Relaxed structures: R-3m PtCoO2(11-20) on Im-3m W(100)

2 cells of PtCoO2(11-20) on 6 of W(100), with [1-10-1] along [001]; the film is strained by +4.6% and −1.2% in the plane and −1.0% along its normal. The learned potential PET-MAD placed the film on the substrate, for up to three pairs of terminations. DFT then relaxed up to 6 Å on each side of the interface, with the rest of the substrate held and the rest of the film rigid, and the same atoms of each slab alone.

The interface (18 Co, 36 O, 18 Pt and 48 W atoms), relaxed in r2SCAN+rVV10:
120
Lattice="-6.3177 0 0 -3.1589 -9.4765 0 0 0 38.4" pbc="T T F"
W -7.891 -7.898 7.319
W -4.732 -7.898 7.319
W -7.891 -4.739 7.319
W -4.732 -4.739 7.319
W -4.732 -1.58 7.319
W -1.573 -1.58 7.319
W -6.315 -6.317 8.714
W -3.156 -6.317 8.714
W -6.315 -3.158 8.714
W -3.156 -3.158 8.714
W -6.315 0.001 8.714
W -3.156 0.001 8.714
W -7.897 -7.897 10.365
W -4.738 -7.897 10.365
W -4.738 -4.738 10.365
W -1.579 -4.738 10.365
W -4.738 -1.579 10.365
W -1.579 -1.579 10.365
W -6.318 -6.318 11.909
W -3.159 -6.318 11.909
W -6.318 -3.159 11.909
W -3.159 -3.159 11.909
W -3.159 0 11.909
W 0 0 11.909
W -7.897 -7.898 13.505
W -4.735 -7.892 13.492
W -4.742 -4.731 13.507
W -1.581 -4.733 13.491
W -4.739 -1.574 13.5
W -1.574 -1.573 13.514
W -3.165 -3.155 15.029
W -3.163 -9.467 15.075
W -6.314 -6.314 15.052
W -3.166 -6.314 15.05
W -6.314 -3.152 15.067
W -3.156 -0.001 15.057
W -7.893 -7.909 16.648
W -4.728 -7.859 16.638
W -1.603 -4.753 16.615
W -4.77 -4.723 16.693
W -4.739 -1.573 16.662
W -1.537 -1.538 16.695
W -3.108 -3.133 17.975
W -6.418 -6.374 18.142
W -3.114 -0.011 18.2
W -3.094 -9.274 18.276
W -3.158 -6.287 18.273
W -6.351 -3.24 18.33
Co -4.769 -1.136 19.484
O -3.015 -7.942 19.768
Pt -4.997 -7.767 19.972
O -6.928 -7.182 19.999
Co -7.434 -5.337 19.958
O -1.5 -3.535 19.997
O -5.466 -2.815 20.107
Pt -3.512 -3.285 20.323
O -4.674 -0.222 21.211
Co -8.203 -7.806 21.291
O -2.333 -5.973 21.429
Co -6.682 -3.074 21.441
O -0.789 -1.256 21.366
Pt -2.708 -0.723 21.369
Pt -4.293 -5.519 21.475
O -6.242 -4.941 21.451
O -3.103 -8.34 22.689
Pt -5.074 -7.856 22.745
Co -5.883 -0.72 22.68
O -7.036 -7.35 22.754
Co -7.451 -5.472 22.795
O -1.563 -3.6 22.836
O -5.463 -2.568 22.813
Pt -3.503 -3.066 22.912
Co -8.241 -7.848 24.14
O -0.741 -1.21 24.147
Pt -2.699 -0.696 24.148
O -4.667 -0.216 24.132
O -2.338 -5.989 24.176
Pt -4.296 -5.482 24.185
O -6.245 -4.955 24.183
Co -6.66 -3.083 24.179
O -3.116 -8.335 25.558
Pt -5.08 -7.835 25.56
O -7.045 -7.339 25.559
Co -7.448 -5.468 25.558
O -1.536 -3.597 25.558
Pt -3.5 -3.097 25.56
O -5.465 -2.6 25.559
Co -5.869 -0.729 25.558
Co -8.239 -7.837 26.946
O -2.326 -5.976 26.94
Pt -4.291 -5.468 26.921
O -6.255 -4.958 26.94
Co -6.659 -3.098 26.946
O -0.747 -1.238 26.94
Pt -2.712 -0.729 26.921
O -4.675 -0.22 26.94
O -3.118 -8.347 28.319
Pt -5.081 -7.839 28.256
O -7.043 -7.327 28.319
Co -7.448 -5.468 28.322
O -1.539 -3.608 28.319
Pt -3.502 -3.1 28.256
O -5.463 -2.589 28.319
Co -5.869 -0.729 28.322
O -2.357 -6.002 29.72
Pt -4.29 -5.467 29.741
O -6.224 -4.932 29.722
O -0.778 -1.264 29.72
Pt -2.71 -0.729 29.741
O -4.645 -0.194 29.722
Co -8.239 -7.837 29.776
Co -6.659 -3.099 29.776
Pt -5.079 -7.834 30.877
Pt -3.5 -3.096 30.877
O -3.198 -8.417 31.049
O -6.961 -7.252 31.046
Co -7.452 -5.465 30.996
O -1.619 -3.679 31.049
O -5.381 -2.514 31.046
Co -5.872 -0.727 30.996

The strained slab of R-3m PtCoO2(11-20) alone (18 Co, 36 O and 18 Pt atoms), relaxed in r2SCAN+rVV10:
72
Lattice="-6.3177 0 0 -3.1589 -9.4765 0 0 0 24" pbc="T T F"
O -2.965 -7.761 6.477
O -6.764 -6.615 6.477
Co -7.234 -4.819 6.535
O -1.385 -3.022 6.477
O -5.185 -1.877 6.477
Co -5.654 -0.08 6.535
Pt -4.864 -7.187 6.654
Pt -3.285 -2.449 6.654
O -7.595 -9.03 7.827
Co -8.023 -7.188 7.769
O -2.134 -5.345 7.827
Pt -4.075 -4.818 7.804
O -6.016 -4.292 7.827
Co -6.444 -2.449 7.769
O -0.554 -0.607 7.827
Pt -2.495 -0.08 7.804
O -2.909 -7.7 9.235
O -6.82 -6.675 9.235
Co -7.233 -4.818 9.226
O -1.329 -2.961 9.235
O -5.241 -1.937 9.235
Co -5.654 -0.08 9.226
Pt -4.864 -7.187 9.302
Pt -3.285 -2.448 9.302
O -7.61 -9.047 10.611
Co -8.023 -7.187 10.604
O -2.119 -5.327 10.611
Pt -4.074 -4.817 10.606
O -6.03 -4.309 10.611
Co -6.444 -2.449 10.604
O -0.539 -0.589 10.611
Pt -2.495 -0.079 10.606
O -2.9 -7.686 12.004
Pt -4.864 -7.186 12.005
O -6.829 -6.689 12.004
Co -7.233 -4.818 12.004
O -1.321 -2.947 12.004
Pt -3.285 -2.447 12.005
O -5.25 -1.951 12.004
Co -5.654 -0.08 12.004
O -7.619 -9.047 13.386
Co -8.023 -7.187 13.391
O -2.111 -5.327 13.385
Pt -4.075 -4.818 13.366
O -6.039 -4.309 13.386
Co -6.444 -2.449 13.391
O -0.531 -0.589 13.385
Pt -2.496 -0.08 13.366
Pt -4.866 -7.189 14.702
Pt -3.287 -2.451 14.702
O -2.903 -7.697 14.764
O -6.827 -6.678 14.765
Co -7.233 -4.818 14.767
O -1.323 -2.959 14.764
O -5.248 -1.94 14.765
Co -5.654 -0.08 14.767
O -7.588 -9.021 16.167
Co -8.023 -7.188 16.222
O -2.142 -5.353 16.165
Pt -4.074 -4.818 16.186
O -6.009 -4.283 16.167
Co -6.444 -2.449 16.222
O -0.562 -0.615 16.165
Pt -2.495 -0.08 16.186
Pt -4.864 -7.185 17.322
Pt -3.284 -2.447 17.322
Co -7.236 -4.816 17.441
Co -5.657 -0.078 17.441
O -2.982 -7.768 17.494
O -6.745 -6.603 17.491
O -1.403 -3.029 17.494
O -5.166 -1.864 17.491
